Relaxed surfaces of Pt9Co2 (I4/mmm)

Miller indices refer to the conventional cell with roughly a = 2.7 Å, c = 42.7 Å. A slab's termination, or an adsorbate's site, needn't be the most stable one. Unless it was free, the lattice is the bulk crystal's, which may come from another functional.

A (1 0 11) slab (10 Co and 45 Pt atoms, net moment 34.5 μB), relaxed in r2SCAN:
55
Lattice="2.7365 0 0 -1.3683 26.206 0 0 0 23.4923" pbc="T T F"
Pt -0.012 12.608 7.241
Pt 1.357 15.088 7.196
Pt -0.008 17.506 7.159
Pt 1.366 19.91 7.163
Pt -0.004 22.308 7.204
Pt 1.388 5.508 7.303
Pt 0.013 8.032 7.318
Co 1.371 10.276 7.343
Pt 1.361 24.706 7.306
Pt 1.362 0.958 7.385
Co 0 3.198 7.42
Pt 0.007 10.972 9.418
Co -0.007 1.662 9.538
Pt 1.366 3.93 9.492
Co 1.383 8.701 9.463
Pt 1.364 13.497 9.489
Pt -0.004 15.952 9.484
Pt 1.363 18.366 9.482
Pt -0.007 20.775 9.495
Pt 0.014 6.46 9.58
Pt 1.361 23.19 9.568
Pt -0.01 25.64 9.669
Pt 0.009 9.413 11.598
Pt 1.366 2.41 11.687
Co 1.376 7.176 11.704
Pt 1.377 11.897 11.706
Pt 0.001 14.34 11.736
Pt 1.368 16.776 11.746
Co -0.008 0.17 11.788
Pt 0.002 4.937 11.806
Pt -0.001 19.212 11.757
Pt 1.36 21.655 11.786
Pt -0.009 24.14 11.894
Pt 0.01 7.913 13.824
Pt 1.354 0.886 13.912
Pt 1.375 10.362 13.924
Pt 0.002 3.416 14
Co 1.375 5.684 13.954
Pt 0.007 12.777 13.997
Pt 1.374 15.186 14.01
Pt 0.004 17.601 14.008
Pt 1.372 20.055 14.004
Co 1.354 24.851 14.03
Pt -0.007 22.58 14.075
Co 1.369 4.148 16.073
Pt 0.007 6.388 16.107
Co 1.365 23.276 16.149
Pt -0.02 1.838 16.189
Pt 1.375 8.847 16.186
Pt -0.013 25.52 16.174
Pt 0.004 11.244 16.288
Pt 1.371 13.642 16.329
Pt 0.008 16.046 16.334
Pt 1.38 18.464 16.296
Pt 0.012 20.944 16.251

A (107) slab (10 Co and 45 Pt atoms, net moment 32.3 μB), relaxed in r2SCAN:
55
Lattice="2.7365 0 0 -1.3683 23.4939 0 0 0 26.7199" pbc="T T F"
Pt 1.366 1.296 7.278
Pt 1.368 22.447 7.581
Co 1.376 9.331 7.928
Pt 0.003 20.162 7.923
Pt 0.006 7.208 8.148
Pt 1.375 17.84 8.309
Pt 1.383 4.823 8.596
Pt 0.009 15.517 8.697
Co 0.002 2.598 9.087
Pt 1.376 13.193 9.105
Pt 0.002 10.784 9.462
Pt 1.366 0.428 9.769
Co 1.38 8.415 10.124
Pt 1.372 21.504 10.138
Pt 0.006 19.152 10.483
Pt 0.009 6.209 10.676
Pt 1.375 16.806 10.856
Pt 1.369 3.723 11.061
Pt 0.005 14.439 11.254
Pt 1.373 12.025 11.61
Co -0.001 1.57 11.666
Pt 0.003 9.569 12.015
Pt -0.002 22.893 12.222
Co 1.373 7.368 12.563
Pt 1.37 20.446 12.622
Pt 0.001 18.064 12.986
Pt 0.002 5.171 13.147
Pt 1.368 15.685 13.36
Pt 1.366 2.704 13.573
Pt -0.001 13.305 13.734
Pt 1.367 10.923 14.098
Co -0.005 0.507 14.157
Pt 0.002 8.477 14.498
Pt -0.003 21.801 14.705
Co 1.369 6.306 15.054
Pt 1.364 19.344 15.11
Pt -0.005 16.93 15.466
Pt -0.001 4.153 15.659
Pt 1.362 14.564 15.863
Pt 1.359 1.667 16.044
Pt -0.006 12.217 16.237
Pt 1.365 9.865 16.582
Co 1.357 22.955 16.596
Pt 0.002 7.448 16.951
Pt -0.002 20.585 17.258
Co 1.367 5.277 17.633
Pt 1.36 18.177 17.615
Pt -0.009 15.853 18.023
Pt -0.015 3.053 18.124
Pt 1.362 13.53 18.411
Pt 1.362 0.667 18.572
Pt -0.003 11.208 18.796
Co 1.36 22.039 18.792
Pt 1.368 8.922 19.139
Pt 0.003 6.579 19.442

A (001) slab (2 Co and 9 Pt atoms, net moment 6.2 μB), relaxed in r2SCAN:
11
Lattice="2.7365 0 0 0 2.7365 0 0 0 33.5743" pbc="T T F"
Pt 0 0 7.133
Co 1.368 1.368 8.855
Pt 0 0 10.68
Pt 1.368 1.368 12.748
Pt 0 0 14.774
Pt 1.368 1.368 16.787
Pt 0 0 18.8
Pt 1.368 1.368 20.826
Pt 0 0 22.894
Co 1.368 1.368 24.719
Pt 0 0 26.442

A (110) slab (12 Co and 54 Pt atoms, net moment 40.9 μB), relaxed in r2SCAN:
66
Lattice="3.87 0 0 -1.935 21.4529 0 0 0 23.895" pbc="T T F"
Pt 0 0 7.058
Pt 1.935 2.003 7.066
Pt 0 3.996 7.117
Pt 1.935 17.457 7.117
Pt 0 19.45 7.066
Pt 1.935 6.041 7.202
Pt 1.935 9.669 7.2
Pt 0 11.784 7.2
Pt 0 15.412 7.202
Co 0 7.864 7.259
Co 1.935 13.589 7.259
Pt 1.935 0 8.972
Pt 0 1.992 8.985
Pt 1.935 4.001 9.031
Pt 0 17.452 9.031
Pt 1.935 19.461 8.985
Pt 0 6.081 9.085
Co 1.935 7.87 9.079
Pt 0 9.665 9.083
Pt 1.935 11.788 9.083
Co 0 13.583 9.079
Pt 1.935 15.371 9.085
Pt 0 0 10.945
Pt 1.935 1.98 10.953
Pt 0 3.982 10.972
Pt 1.935 6.062 10.99
Co 0 7.864 11.017
Pt 1.935 9.667 10.992
Pt 0 11.786 10.992
Co 1.935 13.589 11.017
Pt 0 15.391 10.99
Pt 1.935 17.471 10.972
Pt 0 19.473 10.953
Pt 0 1.98 12.942
Pt 1.935 3.982 12.923
Pt 0 6.062 12.905
Co 1.935 7.864 12.878
Pt 0 9.667 12.903
Pt 1.935 11.786 12.903
Co 0 13.589 12.878
Pt 1.935 15.391 12.905
Pt 0 17.471 12.923
Pt 1.935 19.473 12.942
Pt 1.935 0 12.95
Pt 1.935 6.081 14.81
Co 0 7.87 14.816
Pt 1.935 9.665 14.812
Pt 0 11.788 14.812
Co 1.935 13.583 14.816
Pt 0 15.371 14.81
Pt 0 0 14.923
Pt 1.935 1.992 14.91
Pt 0 4.001 14.864
Pt 1.935 17.452 14.864
Pt 0 19.461 14.91
Co 1.935 7.864 16.636
Co 0 13.589 16.636
Pt 0 6.041 16.693
Pt 0 9.669 16.695
Pt 1.935 11.784 16.695
Pt 1.935 15.412 16.693
Pt 1.935 0 16.837
Pt 0 2.003 16.829
Pt 1.935 3.996 16.778
Pt 0 17.457 16.778
Pt 1.935 19.45 16.829

A (107) slab (10 Co and 45 Pt atoms, net moment 31.9 μB), relaxed in r2SCAN with the first 21 atoms held:
55
Lattice="2.7365 0 0 -1.3683 23.4939 0 0 0 26.5896" pbc="T T F"
Co 0 0.524 11.056
Pt 1.368 10.872 11.18
Pt 0 8.421 11.585
Pt 0 21.833 11.579
Pt 1.368 19.382 11.983
Co 1.368 6.236 12.108
Pt 0 16.97 12.405
Pt 0 4.059 12.634
Pt 1.368 14.569 12.831
Pt 1.368 1.585 13.028
Pt 0 12.168 13.258
Co 1.368 22.903 13.555
Pt 1.368 9.756 13.679
Pt 0 7.306 14.084
Pt 0 20.717 14.078
Pt 1.368 18.267 14.482
Co 1.368 5.12 14.606
Pt 0 15.855 14.904
Pt 0 2.944 15.133
Pt 1.368 13.453 15.33
Pt 1.368 0.469 15.527
Co 1.361 8.254 7.441
Pt -0.005 18.932 7.547
Pt -0.009 6.14 7.659
Pt 1.363 16.615 7.757
Pt 1.347 3.76 8.098
Pt -0.006 14.34 8.192
Pt 1.362 12.034 8.648
Co -0.003 1.575 8.679
Pt -0.002 9.65 9.025
Pt 0.001 22.93 9.051
Pt 1.369 20.558 9.329
Co 1.36 7.336 9.644
Pt -0.002 18.085 9.979
Pt -0.007 5.146 10.185
Pt 1.363 15.673 10.326
Pt 1.368 2.685 10.57
Pt -0.003 13.288 10.768
Pt -0.002 11.074 15.757
Pt 1.367 8.686 16.146
Co 1.369 21.817 16.072
Pt -0.006 6.241 16.51
Pt -0.007 19.633 16.515
Pt 1.361 17.117 16.894
Co 1.364 4.047 17.117
Pt 0.002 1.827 17.604
Pt -0.009 14.557 17.568
Pt 1.359 12.236 17.932
Pt -0.002 22.897 18.056
Pt -0.01 9.945 18.33
Co 1.361 20.721 18.424
Pt 1.356 7.653 18.683
Pt -0.014 5.296 18.967
Pt -0.021 18.535 18.957
Pt 1.353 16.153 19.305

A (1 0 15) slab (12 Co and 54 Pt atoms, net moment 40.2 μB), relaxed in r2SCAN:
66
Lattice="2.7365 0 0 -1.3683 29.6893 0 0 0 25.7505" pbc="T T F"
Pt 0.004 12.522 7.307
Pt -0.009 28.369 7.29
Pt -0.008 1.015 7.475
Co 1.37 14.65 7.592
Pt 1.362 3.329 7.798
Pt 0.024 16.872 7.852
Pt -0.006 5.655 8.182
Pt 1.385 19.302 8.234
Pt 1.362 7.969 8.632
Co 0.002 21.475 8.599
Pt 1.352 23.749 8.78
Pt -0.015 26.174 8.937
Pt -0.008 10.349 9.01
Co 1.365 12.593 9.468
Pt 1.36 28.587 9.579
Pt -0.003 14.911 9.77
Pt 1.361 1.342 9.891
Pt -0.009 3.734 10.225
Pt 1.381 17.384 10.253
Co 0.013 19.611 10.45
Pt 1.361 6.122 10.648
Pt 1.376 21.849 10.756
Pt -0.004 8.553 11.083
Pt -0.003 24.312 11.13
Co 1.364 10.79 11.278
Pt 1.365 26.67 11.485
Pt -0.003 13.025 11.657
Pt -0.004 29.092 11.886
Pt -0.004 1.827 12.249
Pt 1.368 15.511 12.208
Co 0.006 17.732 12.455
Pt 1.357 4.244 12.6
Pt 1.376 19.95 12.679
Pt -0.007 6.691 13.072
Pt 0.011 22.397 13.151
Co 1.363 8.91 13.295
Pt 0 11.13 13.543
Pt 1.372 24.814 13.501
Pt 0.004 27.238 13.865
Pt 1.371 13.616 14.093
Pt -1.365 29.66 14.265
Co 0.004 15.851 14.473
Pt 1.371 2.33 14.62
Pt 1.372 18.088 14.667
Pt -0.007 4.793 14.995
Pt 0.007 20.52 15.102
Co 1.355 7.03 15.301
Pt -0.013 9.257 15.498
Pt 1.378 22.907 15.525
Pt 0.007 25.3 15.859
Pt 1.372 11.73 15.98
Pt 1.376 27.744 16.172
Co 0.003 14.049 16.283
Pt 1.377 16.292 16.741
Pt 1.383 0.467 16.813
Pt 0.017 2.892 16.971
Pt 0.006 18.672 17.118
Co 1.367 5.167 17.152
Pt -0.016 7.34 17.517
Pt 1.374 20.986 17.569
Pt 1.344 9.77 17.899
Pt 0.006 23.312 17.953
Co -0.001 11.991 18.159
Pt 1.376 25.626 18.275
Pt 1.365 14.12 18.444
Pt 0.009 27.962 18.46

A (1 0 15) slab (12 Co and 54 Pt atoms, net moment 36.5 μB), relaxed in r2SCAN:
66
Lattice="2.7365 0 0 -1.3683 29.6893 0 0 0 27.5993" pbc="T T F"
Pt 0.005 8.791 7.248
Co 1.371 10.935 7.559
Pt 0.013 13.189 7.795
Pt 1.381 15.617 8.051
Pt 0.01 17.994 8.331
Pt 1.377 20.353 8.704
Pt -0.01 6.687 9.09
Pt 0.007 22.69 9.158
Co 1.36 8.877 9.408
Pt -0.007 11.182 9.729
Pt 1.372 25.009 9.663
Pt 1.371 13.646 10.146
Pt 0.005 27.382 10.156
Pt 0.006 16.051 10.433
Co -1.361 29.574 10.461
Pt 1.378 2.142 10.619
Pt 1.375 18.427 10.743
Pt 0.003 4.63 10.882
Pt 0.007 20.8 11.152
Co 1.363 6.892 11.269
Pt -0.011 9.202 11.612
Pt 1.372 23.167 11.658
Pt 1.358 11.649 12.112
Pt -0.005 25.549 12.187
Co 1.363 27.758 12.41
Pt -0.002 14.07 12.481
Pt 1.367 0.302 12.614
Pt 1.372 16.478 12.78
Pt 0.003 2.833 12.971
Pt 0.01 18.882 13.117
Co 1.371 5.049 13.173
Pt -0.003 7.281 13.476
Pt 1.376 21.286 13.567
Pt 1.36 9.717 14.032
Pt 0.003 23.722 14.123
Co 1.365 25.954 14.426
Pt -0.01 12.121 14.482
Pt -0.003 28.17 14.629
Pt 1.364 14.525 14.82
Pt 0.002 1.012 14.985
Pt 0.002 16.933 15.118
Co 1.374 3.245 15.189
Pt 0.005 5.454 15.412
Pt 1.379 19.354 15.487
Pt 1.364 7.836 15.941
Pt 0.011 21.801 15.988
Co 1.373 24.111 16.331
Pt -0.007 10.203 16.447
Pt -0.003 26.373 16.718
Pt 1.362 12.576 16.856
Pt 1.359 28.861 16.981
Co 1.361 1.429 17.139
Pt -0.006 14.952 17.166
Pt -0.005 3.621 17.443
Pt 1.365 17.357 17.453
Pt 1.364 5.994 17.937
Pt 0.007 19.821 17.87
Co 1.376 22.126 18.192
Pt -0.007 8.313 18.441
Pt 0.01 24.316 18.51
Pt 1.36 10.65 18.896
Pt -0.01 13.008 19.268
Pt 1.356 15.386 19.548
Pt -0.013 17.813 19.804
Co 1.365 20.068 20.04
Pt -0.005 22.212 20.351

A (105) slab (8 Co and 36 Pt atoms, net moment 26.1 μB), relaxed in r2SCAN with the first 17 atoms held:
44
Lattice="2.7365 0 0 -1.3683 22.5173 0 0 0 24.443" pbc="T T F"
Pt 1.368 5.417 10.274
Pt 0 19.347 10.407
Pt 0 11.219 10.688
Pt 0 3.027 10.947
Pt 1.368 16.997 11.094
Pt 1.368 8.804 11.354
Pt 1.368 0.676 11.634
Pt 0 14.606 11.768
Co 0 6.699 12.119
Pt 1.368 20.855 12.324
Co 1.368 12.492 12.53
Pt 1.368 4.586 12.881
Pt 0 18.515 13.014
Pt 0 10.388 13.295
Pt 0 2.195 13.555
Pt 1.368 16.165 13.701
Pt 1.368 7.973 13.961
Pt 1.37 22.296 7.242
Pt 1.366 6.113 7.746
Co 1.37 14.001 7.654
Pt 0.003 20.04 7.746
Pt -0.001 11.93 8.076
Pt 0 3.817 8.282
Pt 1.37 17.835 8.457
Pt 1.369 1.585 8.842
Pt 1.376 9.624 8.773
Pt -0.003 15.529 9.108
Co 0 7.505 9.48
Pt 1.37 21.733 9.761
Co 1.371 13.323 9.946
Pt -0.001 22.302 14.178
Pt 0.003 13.789 14.304
Co -0.002 5.868 14.702
Co 1.37 11.702 15.147
Pt 1.364 19.86 15.102
Pt 1.37 3.661 15.541
Pt -0.003 17.621 15.737
Pt -0.008 9.578 15.872
Pt -0.003 1.365 16.17
Pt 1.367 15.412 16.329
Pt 1.368 7.27 16.571
Pt -0.006 21.607 16.681
Pt 0.003 13.113 16.855
Co -0.003 5.198 16.991

A (103) slab (8 Co and 36 Pt atoms, net moment 25.9 μB), relaxed in r2SCAN with the first 16 atoms held:
44
Lattice="2.7365 0 0 -1.3683 21.8421 0 0 0 24.6878" pbc="T T F"
Pt 0 11.052 10.525
Pt 1.368 5.242 10.807
Pt 1.368 20.814 11
Pt 0 14.543 11.193
Pt 1.368 8.733 11.475
Pt 0 2.949 11.761
Pt 0 18.573 11.964
Co 1.368 12.536 12.202
Co 0 6.735 12.485
Pt 1.368 0.697 12.723
Pt 1.368 16.322 12.927
Pt 0 10.537 13.213
Pt 1.368 4.727 13.494
Pt 1.368 20.299 13.688
Pt 0 14.029 13.881
Pt 1.368 8.219 14.163
Co 0.007 7.637 7.451
Pt 1.371 1.339 7.57
Pt 0.002 14.304 7.739
Pt 1.371 16.571 7.802
Pt 0.002 11.642 7.904
Pt 1.369 5.638 8.134
Pt 1.37 20.964 8.267
Pt 1.368 9.356 8.682
Pt 0.004 3.393 8.902
Pt 0.001 18.794 9.013
Co 1.37 13.124 9.587
Co 0.002 7.244 9.795
Pt 1.368 1.205 10.111
Pt 1.368 16.788 10.318
Pt 0 2.482 14.37
Pt 0.001 18.066 14.577
Co 1.366 12.026 14.893
Co -0.002 6.147 15.1
Pt 1.367 0.476 15.675
Pt 1.365 15.878 15.786
Pt 0 9.915 16.006
Pt 1.367 20.149 16.421
Pt 0 13.633 16.554
Pt 1.367 7.629 16.784
Pt -0.003 2.7 16.886
Pt 1.366 4.967 16.949
Pt -0.003 17.931 17.118
Co 1.361 11.633 17.237

A (1 0 17) slab (12 Co and 54 Pt atoms, net moment 36.7 μB), relaxed in r2SCAN:
66
Lattice="2.7365 0 0 -1.3683 31.6428 0 0 0 28.4471" pbc="T T F"
Pt 0.004 8.334 7.272
Co 1.371 10.444 7.728
Pt 0.01 12.672 8.108
Pt 1.376 15.079 8.488
Pt 0.005 17.438 8.901
Pt -0.012 6.105 8.979
Co 1.36 8.266 9.435
Pt 1.371 19.771 9.425
Pt -0.01 10.539 9.915
Pt 0.002 22.07 10.046
Pt 1.368 12.963 10.481
Pt 0.001 4.024 10.74
Pt 1.368 24.342 10.727
Pt 0.003 15.341 10.886
Co 1.365 6.192 11.167
Pt 1.372 17.688 11.328
Pt 0 26.67 11.41
Pt -0.009 8.443 11.671
Pt 0.003 20.025 11.89
Co 1.377 28.808 11.899
Pt 0.018 31.044 12.053
Pt 1.358 10.836 12.331
Pt 0.011 1.887 12.433
Pt 1.368 22.352 12.569
Pt -0.003 13.218 12.836
Co 1.371 4.098 12.943
Pt 1.371 15.593 13.251
Pt -0.007 24.704 13.277
Pt -0.002 6.367 13.399
Pt 0.008 17.962 13.721
Co 1.362 26.894 13.709
Pt -0.001 29.103 14.046
Pt 1.362 8.761 14.116
Pt 1.375 20.327 14.331
Pt -1.367 31.628 14.401
Co 1.374 2.195 14.738
Pt -0.008 11.127 14.726
Pt 0.002 22.722 15.048
Pt 0.007 4.385 15.17
Pt 1.365 13.496 15.196
Co 1.366 24.991 15.504
Pt 0.003 15.871 15.611
Pt 1.368 6.737 15.878
Pt -0.011 27.202 16.014
Pt 1.379 18.253 16.116
Pt 1.35 29.688 16.395
Co 1.36 0.281 16.548
Pt -0.003 9.064 16.557
Pt 0.009 20.646 16.776
Pt 0 2.419 17.038
Pt 1.365 11.401 17.12
Co 1.372 22.897 17.28
Pt -0.003 13.748 17.561
Pt 1.368 4.747 17.72
Pt -0.001 25.065 17.707
Pt 1.368 16.126 17.966
Pt -0.002 7.019 18.401
Pt 0.01 18.55 18.532
Pt 1.365 9.318 19.022
Co 1.376 20.823 19.012
Pt -0.005 11.651 19.546
Pt 0.012 22.984 19.468
Pt 1.36 14.01 19.96
Pt -0.01 16.417 20.339
Co 1.365 18.645 20.719
Pt -0.004 20.755 21.175

A (1 0 17) slab (12 Co and 54 Pt atoms, net moment 36.6 μB), relaxed in r2SCAN:
66
Lattice="2.7365 0 0 -1.3683 31.6428 0 0 0 24.9642" pbc="T T F"
Pt 0.002 2.911 7.179
Pt 0.003 14.21 7.438
Pt 0.007 25.517 7.383
Pt 1.365 5.22 7.713
Pt 1.371 27.821 7.727
Co 1.371 16.312 7.867
Co -0.01 7.341 8.159
Pt 0.019 18.543 8.2
Pt 0.002 30.091 8.181
Pt 1.389 20.925 8.52
Pt 1.355 9.552 8.551
Pt 0.001 0.718 8.672
Pt 0.02 23.25 8.855
Pt -0.019 11.969 9.045
Pt 1.374 3.057 9.569
Co 1.364 14.181 9.606
Pt 1.379 25.557 9.704
Co 0.006 5.287 9.959
Pt -0.008 16.471 10.053
Pt 0.009 27.997 10.142
Pt 1.37 7.522 10.353
Pt 1.371 18.916 10.583
Pt 1.373 30.397 10.644
Pt 0.008 21.305 10.93
Pt -0.008 10.014 10.955
Co 1.358 12.223 11.347
Pt 1.373 1.09 11.368
Pt 1.376 23.548 11.533
Co 0.005 3.312 11.781
Pt -0.008 14.44 11.83
Pt 0.007 25.903 12.038
Pt 1.368 5.533 12.174
Pt 1.356 16.851 12.46
Pt 1.38 28.33 12.505
Pt 0 8.006 12.79
Pt -0.007 19.278 12.927
Pt 0.008 30.742 13.134
Co 1.363 10.227 13.183
Pt 1.36 21.633 13.432
Co 0.01 1.316 13.617
Pt -0.005 12.449 13.596
Pt 1.376 3.524 14.009
Pt -0.008 23.877 14.034
Pt 1.363 14.784 14.32
Pt 1.366 26.266 14.381
Pt -0.002 6.016 14.611
Pt -0.009 17.184 14.822
Pt 0.008 28.71 14.911
Co 1.362 8.251 15.006
Pt 1.357 19.624 15.26
Pt -0.006 10.481 15.395
Co 1.373 31 15.358
Pt 1.388 1.57 15.919
Pt -0.02 21.931 16.109
Pt 1.368 12.821 16.292
Pt 0.013 3.986 16.413
Pt 1.347 24.256 16.445
Co 1.378 6.198 16.806
Pt -0.002 15.09 16.783
Pt -0.019 26.638 16.764
Co 1.366 28.87 17.097
Pt 1.365 17.36 17.238
Pt 0.003 8.319 17.251
Pt -0.003 30.971 17.527
Pt -0.007 19.664 17.581
Pt 1.366 10.627 17.785

A (105) slab (8 Co and 36 Pt atoms, net moment 26.1 μB), relaxed in r2SCAN with the first 18 atoms held:
44
Lattice="2.7365 0 0 -1.3683 22.5173 0 0 0 26.1429" pbc="T T F"
Pt 0 20.699 11.078
Pt 0 12.112 11.211
Co 0 4.205 11.562
Pt 1.368 18.36 11.768
Co 1.368 9.998 11.973
Pt 1.368 2.091 12.324
Pt 0 16.021 12.458
Pt 0 7.893 12.738
Pt 1.368 22.218 12.998
Pt 1.368 13.671 13.145
Pt 1.368 5.478 13.404
Pt 0 19.868 13.685
Pt 0 11.281 13.819
Co 0 3.374 14.169
Pt 1.368 17.529 14.375
Co 1.368 9.167 14.581
Pt 1.368 1.26 14.931
Pt 0 15.19 15.065
Pt 1.372 3.346 7.249
Pt 0.004 1.03 7.799
Pt 1.375 6.964 8.276
Pt 0.004 21.312 8.42
Co 0.006 4.873 8.934
Pt 1.372 19.059 9.133
Co 1.374 10.699 9.67
Pt 1.372 2.82 9.801
Pt 0.003 16.793 9.821
Pt 0.001 8.642 10.011
Pt 0.004 0.466 10.431
Pt 1.371 14.508 10.534
Pt 1.372 6.27 10.819
Pt -0.004 7.101 15.324
Pt 1.366 21.382 15.609
Pt 1.365 12.906 15.712
Pt 1.367 4.73 16.132
Pt -0.004 10.552 16.342
Pt -0.003 19.097 16.322
Co -0.006 2.672 16.472
Pt 1.364 16.83 17.01
Co 1.362 8.499 17.209
Pt -0.004 14.577 17.723
Pt -0.007 6.408 17.867
Pt 1.364 12.342 18.344
Pt -0.004 10.026 18.894
